Relaxed structures: R-3m Ba3As2O8(01-12) on F-43m GaAs(110)

1 cell of Ba3As2O8(01-12) on 2 of GaAs(110), with [2-1-10] along [001]; the film is strained by +2.3% and −1.8% in the plane and −0.1% along its normal. The learned potential PET-MAD placed the film on the substrate, for up to three pairs of terminations. DFT then relaxed up to 6 Å on each side of the interface, with the rest of the substrate held and the rest of the film rigid, and the same atoms of each slab alone.

The strained slab of R-3m Ba3As2O8(01-12) alone (8 As, 12 Ba and 32 O atoms), relaxed in r2SCAN+rVV10:
52
Lattice="0 5.6497 0 -7.9899 0 0 0 0 32" pbc="T T F"
O -0.794 0.452 7.121
Ba -0.109 3.174 7.613
O -3.537 0.767 7.819
As -1.978 0.442 8.322
O -6.457 4.505 9.146
O -6.501 1.724 9.182
O -1.853 4.595 9.166
Ba -4.133 3.012 9.346
O -1.615 1.705 9.446
As -6.274 0.283 10.041
O -4.741 0.308 10.765
Ba -0.032 3.1 11.175
O -7.465 0.239 11.267
O -2.921 3.126 11.726
Ba -2.333 0.279 11.838
O -5.652 3.078 12.227
As -4.123 3.102 12.928
O -0.612 1.748 13.589
O -0.665 4.481 13.613
Ba -6.279 0.282 13.759
O -3.9 1.729 13.911
O -3.961 4.462 13.932
As -0.449 3.107 14.594
O -6.913 3.048 15.322
Ba -2.226 0.28 15.619
O -1.65 3.136 15.801
O -5.092 0.247 16.224
Ba -4.514 3.103 16.409
O -7.82 0.324 16.713
As -6.29 0.277 17.433
O -2.832 1.656 18.117
O -2.779 4.572 18.093
Ba -0.457 3.107 18.263
O -6.129 1.637 18.437
O -6.068 4.554 18.415
As -2.616 0.282 19.099
O -1.084 0.299 19.796
Ba -4.414 3.1 20.172
O -3.813 0.265 20.31
O -7.279 3.113 20.764
Ba -6.711 0.279 20.854
O -2.017 3.11 21.221
As -0.498 3.107 21.975
Ba -2.639 0.282 22.713
O -5.069 1.703 22.686
O -5.056 4.499 22.696
O -0.301 1.668 22.851
O -0.304 4.54 22.862
As -4.803 3.096 23.675
O -3.198 3.082 24.134
Ba -6.662 0.273 24.391
O -5.981 3.1 24.888
